Relaxed point defects in Bi2S3 (Pnma)

Each is one defect in a periodic cell, named by the atoms that it adds and removes. Nearby atoms may have rearranged, and its site needn't be the most stable one. Unless it was free, the lattice is the bulk crystal's, which may come from another functional.

One interstitial H atom (Bi24HS36, charge +1), loosely relaxed in r2SCAN+rVV10:
61
Lattice="0 0 11.0762 11.3613 0 0 0 11.9616 0" pbc="T T T"
Bi 7.542 3.028 0.292
Bi 7.536 10.933 0.299
Bi 7.544 6.981 0.424
S 1.402 2.986 0.614
S 1.384 6.958 0.618
S 1.4 10.928 0.618
S 5.153 3.004 1.398
S 5.121 6.975 1.428
S 5.153 10.969 1.413
Bi 0.196 0.985 1.921
Bi 0.126 4.972 1.91
Bi 0.123 8.96 1.91
S 8.154 0.999 2.088
S 8.128 4.968 2.15
S 8.124 8.985 2.159
S 2.447 0.994 3.391
Bi 5.914 1.029 3.396
S 2.42 4.992 3.385
S 2.42 8.956 3.385
Bi 5.825 4.986 3.634
Bi 5.817 9.012 3.638
S 10.773 2.982 4.083
S 10.784 6.975 4.101
S 10.771 10.97 4.081
S 7.017 2.975 4.923
S 7.058 6.999 4.905
S 6.978 11.04 4.935
Bi 1.786 3.024 5.128
Bi 1.788 10.926 5.129
Bi 1.805 6.973 5.176
Bi 9.507 1.002 5.901
Bi 9.522 5.001 5.881
Bi 9.52 8.966 5.88
S 4.303 4.966 6.178
S 4.299 8.941 6.183
S 4.261 0.958 6.289
S 0.548 8.975 6.949
S 0.543 0.998 6.97
S 0.55 4.984 6.953
H 3.296 1.032 7.189
Bi 5.53 6.958 7.441
Bi 5.594 3.07 7.569
Bi 5.575 10.845 7.59
S 8.926 3.001 7.672
S 8.935 6.982 7.665
S 8.927 10.96 7.672
S 3.264 3.004 8.948
S 3.242 6.983 8.945
S 3.255 10.946 8.966
Bi 11.217 2.994 9.134
Bi 11.215 6.989 9.13
Bi 11.215 10.981 9.135
S 6.258 0.991 9.644
S 6.24 4.978 9.64
S 6.236 8.961 9.658
S 9.978 1.015 10.443
S 9.968 5.005 10.439
S 9.967 8.987 10.439
Bi 3.871 0.999 10.741
Bi 3.835 5.011 10.74
Bi 3.833 8.94 10.757

One interstitial H atom (Bi24HS36, charge -1), loosely relaxed in r2SCAN+rVV10:
61
Lattice="0 0 11.0762 11.3613 0 0 0 11.9616 0" pbc="T T T"
Bi 7.483 7.022 0.355
Bi 7.49 10.975 0.368
S 1.467 2.958 0.544
Bi 7.625 3.018 0.465
S 1.406 7.03 0.535
S 1.374 10.944 0.595
H 10.022 3.091 1.342
S 5.095 7.006 1.438
S 5.108 10.97 1.446
S 5.163 3.004 1.456
Bi 11.076 4.628 1.705
Bi 0.109 1.036 1.794
Bi 0.138 8.914 1.815
S 8.123 0.963 2.181
S 8.08 5.067 2.177
S 8.113 8.982 2.151
S 2.444 1.01 3.344
S 2.476 4.968 3.344
S 2.435 8.966 3.346
Bi 5.805 1.015 3.624
Bi 5.821 9 3.642
Bi 5.696 5.005 3.686
S 10.849 2.978 4.146
S 10.799 6.962 4.084
S 10.806 10.995 4.076
S 7.05 3.035 4.889
S 7.046 7.006 4.908
S 7.058 10.995 4.921
Bi 1.915 3.029 5.091
Bi 1.849 6.928 5.071
Bi 1.835 10.962 5.098
Bi 9.565 0.962 5.843
Bi 9.577 8.932 5.824
Bi 9.58 4.997 5.867
S 4.317 0.99 6.188
S 4.342 4.972 6.221
S 4.309 8.948 6.189
S 0.605 4.992 6.949
S 0.592 8.993 6.91
S 0.573 0.983 6.967
Bi 5.584 2.964 7.503
Bi 5.599 6.992 7.507
Bi 5.523 10.948 7.505
S 8.964 2.989 7.638
S 8.979 6.992 7.638
S 8.95 10.95 7.634
S 3.293 2.994 8.942
S 3.291 6.956 8.932
Bi 11.26 2.972 9.029
S 3.245 10.974 8.951
Bi 11.315 7.054 9.141
Bi 11.221 10.959 9.061
S 6.275 1.004 9.661
S 6.274 4.972 9.665
S 6.218 8.983 9.666
S 9.978 5.054 10.307
S 9.996 0.997 10.38
S 9.941 8.978 10.413
Bi 3.888 0.977 10.741
Bi 3.887 4.957 10.755
Bi 3.777 8.908 10.754

One interstitial H atom (Bi24HS36, atomic moments summing to 0.7 μB), loosely relaxed in r2SCAN+rVV10:
61
Lattice="0 0 11.0762 11.3613 0 0 0 11.9616 0" pbc="T T T"
Bi 7.479 7.031 0.335
Bi 7.59 3.006 0.442
Bi 7.491 10.97 0.368
S 1.468 2.99 0.591
S 1.422 7.035 0.55
S 1.39 10.94 0.612
H 9.991 3.037 1.318
S 5.101 6.999 1.43
S 5.111 10.97 1.449
S 5.155 3.007 1.461
Bi 10.993 4.636 1.704
Bi 0.118 1.02 1.805
Bi 0.12 8.918 1.821
S 8.084 5.063 2.149
S 8.13 8.978 2.145
S 8.129 0.961 2.167
S 2.454 1.013 3.351
S 2.536 4.996 3.363
S 2.433 8.963 3.351
Bi 5.819 1.016 3.621
Bi 5.839 8.994 3.632
Bi 5.734 5.006 3.677
S 10.847 2.991 4.134
S 10.792 6.967 4.09
S 10.808 10.99 4.082
S 7.067 3.037 4.893
S 7.062 6.998 4.925
S 7.066 10.989 4.925
Bi 1.9 3.017 5.099
Bi 1.822 6.976 5.093
Bi 1.839 10.971 5.101
Bi 9.578 8.943 5.826
Bi 9.572 0.954 5.853
Bi 9.578 4.994 5.872
S 4.316 0.993 6.174
S 4.323 4.962 6.188
S 4.306 8.946 6.178
S 0.602 8.979 6.921
S 0.594 0.998 6.967
S 0.604 4.989 6.964
Bi 5.562 2.967 7.5
Bi 5.569 6.988 7.505
Bi 5.519 10.948 7.499
S 8.967 2.982 7.648
S 8.979 6.997 7.645
S 8.969 10.954 7.642
S 3.273 2.996 8.941
S 3.271 6.959 8.932
S 3.24 10.979 8.946
Bi 11.259 2.964 9.033
Bi 11.305 7.04 9.15
Bi 11.236 10.958 9.083
S 6.226 8.975 9.641
S 6.275 1.003 9.652
S 6.275 4.977 9.654
S 9.955 5.044 10.295
S 10.007 0.989 10.391
S 9.951 8.981 10.417
Bi 3.888 0.983 10.731
Bi 3.891 4.959 10.746
Bi 3.795 8.92 10.741

Br in place of one S atom (Bi24BrS35, charge -1), relaxed in r2SCAN+rVV10:
60
Lattice="0 0 11.0762 11.3613 0 0 0 11.9616 0" pbc="T T T"
Bi 7.446 3.054 0.32
Bi 7.449 6.966 0.367
Bi 7.615 10.955 0.426
S 1.426 3.096 0.541
S 1.501 10.915 0.476
S 1.351 6.939 0.609
S 5.092 3.005 1.441
S 5.08 6.982 1.484
S 5.157 10.963 1.455
Bi 10.869 0.455 1.679
Bi 11.287 9.221 1.745
Bi 0.114 4.937 1.852
S 8.092 1.043 2.137
S 8.097 4.984 2.151
S 8.098 8.939 2.172
Br 2.545 0.96 3.273
S 2.414 4.989 3.376
S 2.398 9.036 3.376
Bi 5.816 5.011 3.635
Bi 5.767 8.993 3.626
Bi 5.797 1.002 3.718
S 10.809 2.968 4.136
S 10.772 7.016 4.094
S 10.853 10.979 4.285
S 7.086 3.029 4.924
S 7.038 7.003 4.93
S 7.095 10.98 4.9
Bi 1.821 7.019 5.053
Bi 1.764 3.151 5.282
Bi 1.873 10.822 5.302
Bi 9.53 4.952 5.834
Bi 9.593 1.039 5.95
Bi 9.547 8.93 5.875
S 4.378 0.975 6.209
S 4.307 4.94 6.198
S 4.331 8.971 6.202
S 0.607 5 6.895
S 0.621 1.039 7.033
S 0.615 8.969 6.96
Bi 5.621 3 7.512
Bi 5.516 6.944 7.547
Bi 5.619 10.943 7.498
S 8.975 3.045 7.7
S 9.007 6.953 7.664
S 8.972 10.95 7.68
S 3.282 2.964 8.929
S 3.309 10.967 8.925
S 3.227 6.989 8.955
Bi 11.296 10.973 9.049
Bi 11.358 3.085 9.217
Bi 11.28 6.945 9.233
S 6.276 0.984 9.664
S 6.196 4.992 9.673
S 6.269 8.965 9.664
S 9.978 1.042 10.299
S 9.983 8.992 10.392
S 9.921 5.013 10.464
Bi 3.884 0.965 10.749
Bi 3.676 4.917 10.778
Bi 3.856 8.976 10.75

Br in place of one S atom (Bi48BrS71, charge +1), relaxed in r2SCAN+rVV10:
120
Lattice="-11.3613 0 11.0762 11.3613 0 11.0762 0 11.9616 11.0762" pbc="T T T"
Bi -0.082 1.003 1.713
S -0.539 2.985 4.128
Bi 1.777 3.149 5.333
Bi -1.816 0.998 5.899
S 4.323 0.993 6.182
S 0.565 4.98 6.94
S 0.571 0.998 6.982
S -2.429 3.001 7.675
S 3.243 2.996 8.938
Bi -0.149 2.98 9.166
Bi -0.147 6.984 9.188
S -5.124 0.996 9.654
S 6.237 0.995 9.654
S -5.12 4.982 9.652
S -1.386 0.996 10.45
S -1.382 8.959 10.441
S -1.389 4.984 10.458
Bi -7.513 0.995 10.726
Bi 3.843 0.995 10.72
Bi 3.846 4.983 10.729
Bi -3.852 2.993 11.439
Bi 7.488 3.008 11.425
Bi -3.854 6.974 11.439
S 1.38 2.991 11.71
S 1.378 6.986 11.722
S 1.332 10.985 11.706
S -6.233 2.99 12.516
S 5.115 2.984 12.516
S 5.119 6.982 12.516
Bi 0.146 1.003 13.022
Bi 0.132 4.987 13.008
Bi 0.136 8.979 13.044
S -3.21 0.995 13.214
S 8.125 0.994 13.202
S -3.241 4.982 13.222
S 8.118 4.983 13.219
S -3.243 8.969 13.218
Br -8.807 0.994 14.375
S 2.445 0.996 14.474
S -8.938 5.001 14.499
S 2.442 4.964 14.462
S 2.423 8.952 14.498
Bi -5.46 1.002 14.707
Bi 5.835 1.002 14.703
Bi -5.527 4.985 14.682
Bi 5.83 4.994 14.686
Bi -5.53 8.973 14.687
Bi 5.834 8.981 14.682
S -0.551 2.991 15.196
S -0.559 6.963 15.195
S -0.538 10.972 15.204
S -4.268 3.01 16.003
S 7.07 3.001 15.993
S -4.295 6.98 15.994
S 7.066 6.981 15.993
S -4.29 10.96 15.993
Bi 1.848 6.922 16.235
Bi -9.513 7.033 16.235
Bi 1.842 2.978 16.259
Bi 1.779 10.806 16.407
Bi 9.5 4.968 16.942
Bi -1.862 8.991 16.942
Bi -1.818 0.999 16.971
Bi -1.829 4.992 16.98
S 4.308 0.992 17.241
S -7.067 4.974 17.246
S 4.294 8.973 17.246
S 4.299 4.981 17.25
S -7.062 8.966 17.251
S 0.564 8.977 18.015
S 0.572 0.998 18.051
S 0.566 4.978 18.057
Bi -5.823 2.975 18.555
Bi 5.537 2.984 18.558
Bi -5.832 6.97 18.556
Bi 5.528 6.971 18.556
Bi -5.823 10.957 18.558
Bi 5.537 10.967 18.554
S -2.41 7.005 18.748
S 8.95 6.955 18.748
S -2.422 2.989 18.765
S -2.429 10.96 18.752
S 3.243 2.991 20.022
S -8.116 6.978 20.024
S 3.244 6.977 20.024
S -8.119 10.965 20.022
S 3.243 10.959 20.014
Bi -0.12 3.026 20.176
Bi -0.148 10.969 20.243
Bi -0.146 6.963 20.264
S -5.122 4.992 20.74
S -5.12 8.971 20.728
S 6.238 8.962 20.74
S -1.413 0.998 21.476
S -1.382 4.995 21.519
S -1.386 8.971 21.534
Bi 3.858 4.987 21.803
Bi -7.502 8.965 21.803
Bi 3.845 8.968 21.805
Bi -3.854 6.982 22.517
Bi 7.489 10.948 22.501
Bi -3.852 10.963 22.515
S 1.335 2.975 22.783
S 1.378 6.974 22.799
S 1.381 10.969 22.787
S 5.119 6.973 23.592
S -6.233 10.966 23.591
S 5.115 10.97 23.59
Bi 0.137 4.987 24.12
Bi 0.132 8.98 24.085
S -3.241 8.972 24.299
S 2.442 8.989 25.538
S -0.558 6.995 26.272
S -0.552 10.966 26.273
S -4.267 10.95 27.079
Bi 1.841 10.977 27.335
Bi -1.829 8.967 28.057
S 0.566 8.979 29.134
S -2.423 10.974 29.841
Bi -0.12 10.923 31.252

Br in place of one S atom (Bi24BrS35, charge +1), relaxed in HSE06:
60
Lattice="0 0 11.0762 11.3613 0 0 0 11.9616 0" pbc="T T T"
Bi 7.456 3.007 0.347
Bi 7.456 10.95 0.342
Bi 7.475 6.98 0.361
S 1.321 2.951 0.636
S 1.317 10.964 0.629
S 1.364 6.962 0.665
S 5.129 2.987 1.434
S 5.124 6.982 1.429
S 5.127 10.974 1.427
Bi 11.315 0.984 1.718
Bi 0.149 4.968 1.953
Bi 0.149 8.965 1.955
S 8.149 0.994 2.096
S 8.112 4.982 2.112
S 8.112 8.973 2.11
Br 2.517 0.984 3.309
S 2.385 4.981 3.424
S 2.387 8.967 3.421
Bi 5.959 1.016 3.641
Bi 5.894 5.003 3.598
Bi 5.895 8.987 3.599
S 10.825 2.982 4.125
S 10.804 6.975 4.12
S 10.825 10.971 4.129
S 7.096 3.035 4.927
S 7.063 6.999 4.915
S 7.099 10.962 4.928
Bi 1.824 6.971 5.125
Bi 1.746 3.131 5.312
Bi 1.751 10.813 5.306
Bi 9.594 1.008 5.899
Bi 9.542 4.99 5.874
Bi 9.544 8.987 5.873
S 4.332 0.974 6.173
S 4.292 4.954 6.169
S 4.291 8.957 6.17
S 0.582 4.964 6.921
S 0.579 8.997 6.929
S 0.581 1.002 6.977
Bi 5.479 2.965 7.485
Bi 5.459 6.957 7.481
Bi 5.481 10.951 7.483
S 9.022 6.981 7.631
S 8.988 3 7.655
S 8.986 10.967 7.652
S 3.247 2.992 8.967
S 3.248 6.975 8.977
S 3.247 10.96 8.967
Bi 11.208 3.03 9.118
Bi 11.207 10.947 9.114
Bi 11.198 6.99 9.223
S 6.226 0.992 9.663
S 6.232 4.987 9.669
S 6.233 8.958 9.669
S 9.971 1.018 10.399
S 9.982 5.019 10.432
S 9.981 8.974 10.429
Bi 3.869 0.988 10.72
Bi 3.883 4.984 10.727
Bi 3.883 8.96 10.728

Br in place of one S atom (Bi24BrS35, charge -1), loosely relaxed in HSE06:
60
Lattice="0 0 11.0762 11.3613 0 0 0 11.9616 0" pbc="T T T"
Bi 7.413 3.056 0.318
Bi 7.415 6.967 0.365
Bi 7.576 10.957 0.431
S 1.434 3.138 0.507
S 1.49 10.911 0.479
S 1.356 6.919 0.59
S 5.089 3.005 1.43
S 5.164 10.963 1.446
S 5.082 6.982 1.473
Bi 10.864 0.409 1.653
Bi 11.302 9.224 1.716
Bi 0.17 4.945 1.834
S 8.067 1.039 2.113
S 8.071 4.988 2.121
S 8.076 8.944 2.148
Br 2.554 0.953 3.313
S 2.395 4.997 3.397
S 2.365 9.024 3.398
Bi 5.866 5.015 3.634
Bi 5.818 8.991 3.629
Bi 5.84 1.009 3.729
S 10.77 7.013 4.127
S 10.807 2.977 4.166
S 10.858 10.979 4.284
S 7.084 3.034 4.918
S 7.043 7.005 4.915
S 7.091 10.979 4.897
Bi 1.799 7.022 5.046
Bi 1.738 3.155 5.275
Bi 1.853 10.809 5.287
Bi 9.564 4.953 5.857
Bi 9.582 8.927 5.879
Bi 9.627 1.046 5.957
S 4.4 0.972 6.225
S 4.32 4.939 6.206
S 4.343 8.969 6.211
S 0.604 4.991 6.893
S 0.617 1.04 7.035
S 0.607 8.978 6.956
Bi 5.572 2.998 7.518
Bi 5.476 6.941 7.544
Bi 5.569 10.939 7.509
S 9.041 6.962 7.648
S 8.994 3.042 7.686
S 8.989 10.951 7.66
S 3.305 2.961 8.952
S 3.255 6.988 8.978
S 3.323 10.966 8.958
Bi 11.252 10.982 9.024
Bi 11.315 3.09 9.22
Bi 11.253 6.942 9.242
S 6.263 0.987 9.681
S 6.181 4.996 9.686
S 6.257 8.96 9.677
S 9.973 1.034 10.301
S 9.998 8.994 10.388
S 9.921 5.017 10.452
Bi 3.909 0.966 10.759
Bi 3.711 4.915 10.771
Bi 3.888 8.971 10.753

One S vacancy (Bi24S35, charge +1, atomic moments summing to 0.6 μB), relaxed in r2SCAN+rVV10:
59
Lattice="0 0 11.0762 11.3613 0 0 0 11.9616 0" pbc="T T T"
Bi 7.532 3.026 0.319
Bi 7.533 10.942 0.34
Bi 7.523 6.965 0.399
S 1.434 2.987 0.633
S 1.398 6.955 0.634
S 1.44 10.921 0.627
S 5.135 3.016 1.393
S 5.083 6.997 1.355
S 5.136 10.968 1.413
Bi 0.14 4.968 1.926
Bi 0.146 8.957 1.928
Bi 0.279 0.981 1.957
S 8.126 1.003 2.119
S 8.105 4.995 2.151
S 8.108 8.962 2.163
Bi 5.852 1.027 3.392
S 2.408 4.98 3.433
S 2.419 8.959 3.435
S 2.539 0.991 3.519
Bi 5.783 4.98 3.638
Bi 5.789 9.005 3.622
S 10.797 2.978 4.115
S 10.787 6.975 4.129
S 10.805 10.963 4.118
S 7.005 2.983 4.886
S 7.046 6.992 4.894
S 6.937 11.051 4.915
Bi 1.786 3.03 5.225
Bi 1.815 6.964 5.207
Bi 1.798 10.905 5.224
Bi 9.497 0.992 5.897
Bi 9.498 4.997 5.895
Bi 9.502 8.948 5.893
S 4.323 4.926 6.182
S 4.339 8.976 6.196
S 0.52 0.991 6.994
S 0.525 4.979 6.977
S 0.524 8.973 6.977
Bi 5.55 6.949 7.414
Bi 5.57 2.912 7.504
Bi 5.617 10.956 7.549
S 8.899 2.98 7.683
S 8.922 6.974 7.68
S 8.893 10.963 7.682
S 3.237 2.945 8.861
S 3.238 6.979 8.902
S 3.247 11.034 8.851
Bi 11.193 2.985 9.145
Bi 11.213 6.985 9.163
Bi 11.194 10.98 9.157
S 6.252 4.931 9.579
S 6.248 9.03 9.574
S 6.28 0.995 9.682
S 9.997 1.009 10.509
S 9.966 5.002 10.459
S 9.968 8.981 10.464
Bi 3.848 1.003 10.671
Bi 3.851 4.988 10.661
Bi 3.849 8.967 10.661

One S vacancy (Bi24S35, charge +2), relaxed in HSE06:
59
Lattice="0 0 11.0762 11.3613 0 0 0 11.9616 0" pbc="T T T"
Bi 7.41 3.006 0.32
Bi 7.476 6.981 0.346
Bi 7.409 10.948 0.312
S 1.392 6.967 0.7
S 1.352 11.047 0.743
S 1.367 2.879 0.762
S 5.099 2.985 1.439
S 5.123 6.98 1.413
S 5.095 10.971 1.433
Bi 11.166 0.99 1.643
Bi 0.174 4.948 1.993
Bi 0.169 8.99 1.989
S 8.129 0.992 2.067
S 8.109 4.982 2.083
S 8.112 8.972 2.08
S 2.418 4.973 3.443
S 2.414 8.981 3.437
Bi 5.979 1.016 3.633
Bi 5.915 4.999 3.584
Bi 5.917 8.987 3.586
S 10.894 2.945 4.147
S 10.839 6.982 4.132
S 10.886 11.019 4.143
S 7.106 3.024 4.93
S 7.079 6.997 4.913
S 7.104 10.971 4.927
Bi 1.88 6.975 5.1
Bi 1.767 3.194 5.406
Bi 1.763 10.76 5.395
Bi 9.603 1.012 5.893
Bi 9.54 5 5.86
Bi 9.539 8.992 5.858
S 4.242 0.972 6.06
S 4.295 4.963 6.154
S 4.293 8.943 6.152
S 0.605 4.957 6.922
S 0.602 9.013 6.929
S 0.582 1.01 6.999
Bi 5.422 2.948 7.438
Bi 5.417 10.967 7.438
Bi 5.471 6.957 7.476
S 9.108 6.988 7.618
S 9.014 3.024 7.657
S 9.008 10.955 7.655
S 3.208 2.988 8.947
S 3.206 10.962 8.949
S 3.256 6.974 8.962
Bi 11.22 3.029 9.109
Bi 11.222 10.951 9.104
Bi 11.258 6.987 9.319
S 6.205 0.988 9.626
S 6.22 4.963 9.619
S 6.22 8.981 9.621
S 9.924 1.023 10.356
S 10.015 5.016 10.46
S 10.022 8.982 10.455
Bi 3.849 0.988 10.693
Bi 3.887 4.985 10.71
Bi 3.886 8.954 10.714

One S vacancy (Bi24S35, charge +1, atomic moments summing to 0.6 μB), relaxed in HSE06:
59
Lattice="0 0 11.0762 11.3613 0 0 0 11.9616 0" pbc="T T T"
Bi 7.428 3.003 0.329
Bi 7.484 6.983 0.349
Bi 7.436 10.947 0.323
S 1.391 2.908 0.744
S 1.397 6.968 0.673
S 1.39 11.047 0.762
S 5.136 6.985 1.428
S 5.107 10.965 1.433
S 5.11 3 1.451
Bi 11.22 1.012 1.649
Bi 0.188 4.97 1.962
Bi 0.195 8.977 1.969
S 8.119 0.993 2.092
S 8.122 4.986 2.095
S 8.113 8.979 2.103
S 2.421 4.957 3.414
S 2.402 8.93 3.466
Bi 5.943 1.021 3.632
Bi 5.921 5.012 3.598
Bi 5.903 8.992 3.594
S 10.772 3.011 4.125
S 10.821 6.972 4.149
S 10.83 11.012 4.12
S 7.085 3.006 4.93
S 7.077 7.018 4.912
S 7.09 10.986 4.931
Bi 1.804 2.865 5.064
Bi 1.849 6.878 5.148
Bi 1.717 10.805 5.325
Bi 9.586 1.023 5.883
Bi 9.606 5.002 5.903
Bi 9.535 8.997 5.882
S 4.265 0.96 6.115
S 4.299 4.969 6.162
S 4.295 8.951 6.172
S 0.602 9.05 6.926
S 0.584 1.003 6.954
S 0.579 4.977 7.001
Bi 5.427 2.959 7.455
Bi 5.479 6.955 7.469
Bi 5.446 10.951 7.462
S 8.992 2.994 7.673
S 9.023 7.058 7.658
S 9.001 10.986 7.668
S 3.224 2.994 8.976
Bi 11.235 3.069 9.043
S 3.263 6.977 8.972
S 3.229 10.97 8.971
Bi 11.212 10.946 9.123
Bi 11.219 6.97 9.207
S 6.231 4.98 9.648
S 6.222 1.001 9.652
S 6.226 8.973 9.654
S 9.94 1.034 10.392
S 10.013 5.016 10.428
S 10.032 9.013 10.457
Bi 3.867 1.001 10.717
Bi 3.889 4.997 10.731
Bi 3.886 8.966 10.731

One S vacancy (Bi24S35), relaxed in HSE06:
59
Lattice="0 0 11.0762 11.3613 0 0 0 11.9616 0" pbc="T T T"
Bi 7.467 2.985 0.32
Bi 7.451 6.973 0.324
Bi 7.49 10.956 0.317
S 1.382 6.983 0.65
S 1.411 3.031 0.656
S 1.479 10.989 0.752
S 5.115 3.003 1.39
S 5.109 6.999 1.406
S 5.122 10.964 1.373
Bi 0.158 4.993 1.904
Bi 0.213 9.016 1.953
S 8.104 0.996 2.075
S 8.099 4.993 2.078
S 8.101 8.978 2.088
Bi 0.487 1.111 2.302
S 2.373 4.916 3.391
Bi 5.931 1.017 3.549
S 2.388 8.918 3.484
Bi 5.895 5.017 3.578
Bi 5.887 8.996 3.558
S 10.692 3.002 4.087
S 10.789 6.961 4.136
S 10.834 11.005 4.132
Bi 1.741 2.727 4.901
S 7.056 3.003 4.881
S 7.057 7.018 4.893
S 7.079 10.999 4.888
Bi 1.781 6.808 5.178
Bi 1.73 10.743 5.347
Bi 9.549 1.008 5.95
Bi 9.548 9.009 5.913
Bi 9.577 5.041 5.951
S 4.239 0.968 6.107
S 4.286 4.97 6.142
S 4.287 8.973 6.159
S 0.568 1.006 6.938
S 0.597 8.984 6.94
S 0.553 5.01 7.003
Bi 5.428 2.961 7.407
Bi 5.469 10.956 7.424
Bi 5.443 6.951 7.49
S 8.952 3.005 7.676
S 8.992 7.057 7.671
S 9.008 10.963 7.691
S 3.233 2.997 8.94
S 3.245 10.983 8.929
S 3.227 6.983 8.957
Bi 11.18 2.961 9.155
Bi 11.233 6.966 9.184
Bi 11.217 11.028 9.276
S 6.241 1.009 9.631
S 6.214 4.997 9.635
S 6.214 8.978 9.626
S 9.986 5.022 10.416
S 9.993 1.028 10.483
S 10.021 9.03 10.476
Bi 3.881 1.006 10.663
Bi 3.851 4.968 10.712
Bi 3.862 9.015 10.715

One interstitial Cu atom (Bi24CuS36, charge +3), loosely relaxed in r2SCAN+rVV10:
61
Lattice="0 0 11.0762 11.3613 0 0 0 11.9616 0" pbc="T T T"
Bi 7.476 3.063 0.232
Bi 7.446 10.981 0.216
Bi 7.501 7.02 0.351
S 1.338 6.928 0.674
S 1.357 10.965 0.722
S 1.479 2.804 0.914
S 5.071 7.012 1.312
S 5.064 3.017 1.424
S 5.114 11.036 1.406
Bi 11.188 0.911 1.719
S 8.215 1.044 1.997
Bi 0.071 4.962 2.029
Bi 0.074 8.951 1.951
S 8.07 5.016 2.082
S 8.073 8.993 2.078
Cu 2.971 2.765 2.615
Bi 6.045 1.019 3.437
S 2.395 4.916 3.434
S 2.364 8.931 3.426
Bi 5.792 9.03 3.547
Bi 5.81 5.029 3.59
S 3.125 0.994 3.975
S 10.77 6.898 4.1
S 10.753 10.972 4.116
S 10.727 2.948 4.152
S 7.03 3.089 4.93
S 7.029 7.039 4.881
S 7.013 10.962 4.909
Bi 1.792 6.991 5.194
Bi 1.687 10.755 5.315
Bi 1.62 3.124 5.447
Bi 9.46 0.96 5.867
Bi 9.396 4.988 5.856
Bi 9.42 8.954 5.912
S 3.923 1.057 6.012
S 4.233 5.038 6.139
S 4.239 8.958 6.133
S 0.465 0.981 6.981
S 0.453 5 6.998
S 0.512 8.92 6.955
Bi 5.511 6.994 7.41
Bi 5.411 3.086 7.454
Bi 5.411 10.917 7.46
S 8.892 2.977 7.68
S 8.909 6.968 7.687
S 8.913 10.924 7.693
S 3.125 3.008 8.895
S 3.19 7.024 8.912
S 3.132 11.007 8.889
Bi 11.153 3.015 9.004
Bi 11.221 10.919 9.122
Bi 11.178 6.951 9.264
S 6.165 4.936 9.528
S 6.161 9.087 9.523
S 6.205 1.032 9.579
S 9.949 0.993 10.392
S 9.974 4.932 10.5
S 9.949 8.975 10.465
Bi 3.815 1.016 10.649
Bi 3.783 5.058 10.661
Bi 3.793 8.987 10.692

One interstitial Cu atom (Bi24CuS36, charge -1), loosely relaxed in r2SCAN+rVV10:
61
Lattice="0 0 11.0762 11.3613 0 0 0 11.9616 0" pbc="T T T"
Bi 7.499 10.885 0.313
Bi 7.547 3.002 0.404
Bi 7.505 6.971 0.363
S 1.485 2.95 0.515
S 1.462 10.829 0.495
S 1.369 6.993 0.641
S 5.119 6.98 1.444
S 5.118 10.929 1.406
Cu 1.756 0.856 1.453
S 5.12 2.995 1.456
Bi 10.568 1.672 1.693
Bi 11.324 4.82 1.834
Bi 0.137 9.008 1.887
S 7.969 0.907 2.127
S 8.135 8.955 2.148
S 8.124 5.009 2.17
S 2.423 4.923 3.362
S 2.442 8.984 3.375
S 2.624 0.991 3.481
Bi 5.792 5.001 3.643
Bi 5.847 8.984 3.626
Bi 5.623 1.013 3.75
S 10.811 6.961 4.074
S 10.817 10.987 4.147
S 10.861 2.986 4.263
S 7.058 2.998 4.879
S 7.072 6.994 4.926
S 7.065 10.981 4.911
Bi 1.839 6.936 5.102
Bi 1.938 3.012 5.179
Bi 1.835 10.92 5.174
Bi 9.591 9.007 5.845
Bi 9.592 0.98 5.906
Bi 9.557 5.05 5.905
S 4.332 4.955 6.182
S 4.322 8.941 6.182
S 4.373 0.976 6.265
S 0.612 8.947 6.94
S 0.608 0.984 7.018
S 0.604 5.018 6.966
Bi 5.633 2.998 7.505
Bi 5.545 6.969 7.509
Bi 5.637 10.888 7.501
S 8.97 3.029 7.655
S 8.985 7 7.688
S 8.984 10.931 7.675
S 3.32 2.997 8.928
S 3.245 6.951 8.941
S 3.319 10.96 8.919
Bi 11.288 3.015 9.034
Bi 11.323 10.926 9.124
Bi 11.291 7.02 9.183
S 6.391 0.999 9.596
S 6.235 8.941 9.649
S 6.262 4.972 9.68
S 9.922 1.014 10.252
S 10.022 5.014 10.416
S 9.98 8.995 10.455
Bi 3.979 0.989 10.668
Bi 3.852 4.969 10.766
Bi 3.765 8.979 10.768

One interstitial Cu atom (Bi24CuS36, atomic moments summing to 0.7 μB), relaxed in r2SCAN+rVV10:
61
Lattice="0 0 11.0762 11.3613 0 0 0 11.9616 0" pbc="T T T"
Bi 7.497 10.88 0.309
Bi 7.499 3.013 0.36
Bi 7.526 6.964 0.361
S 1.45 10.827 0.492
S 1.399 2.908 0.587
S 1.381 6.964 0.665
S 5.113 2.991 1.436
S 5.136 6.971 1.438
S 5.117 10.934 1.399
Cu 1.887 0.798 1.458
Bi 10.635 1.423 1.768
Bi 0.135 4.947 1.927
Bi 0.136 9.014 1.916
S 7.965 0.932 2.114
S 8.147 8.956 2.143
S 8.152 4.978 2.156
S 2.45 4.954 3.39
S 2.433 8.988 3.386
S 2.632 1.001 3.501
Bi 5.847 5.005 3.607
Bi 5.85 8.981 3.599
Bi 5.638 1.015 3.757
S 10.818 6.959 4.082
S 10.813 11.002 4.113
S 10.845 3.007 4.199
S 7.065 2.993 4.898
S 7.077 6.995 4.92
S 7.063 10.981 4.903
Bi 1.842 6.972 5.143
Bi 1.896 3.017 5.21
Bi 1.83 10.943 5.174
Bi 9.565 1.014 5.919
Bi 9.541 5.045 5.906
Bi 9.56 9.017 5.858
S 4.31 4.955 6.157
S 4.311 8.944 6.16
S 4.364 0.976 6.258
S 0.588 8.962 6.946
S 0.594 1.003 6.996
S 0.586 5.003 6.971
Bi 5.613 3.011 7.481
Bi 5.503 6.961 7.484
Bi 5.633 10.89 7.473
S 8.964 3.023 7.674
S 8.972 7.008 7.681
S 8.967 10.948 7.664
S 3.286 3.007 8.92
S 3.227 6.962 8.943
S 3.312 10.953 8.902
Bi 11.273 3.025 9.091
Bi 11.304 10.935 9.11
Bi 11.255 6.996 9.158
S 6.383 0.996 9.575
S 6.253 8.936 9.643
S 6.251 4.981 9.672
S 9.905 0.998 10.297
S 10.02 5 10.447
S 9.996 9 10.447
Bi 3.985 1 10.611
Bi 3.85 4.985 10.752
Bi 3.817 9 10.752
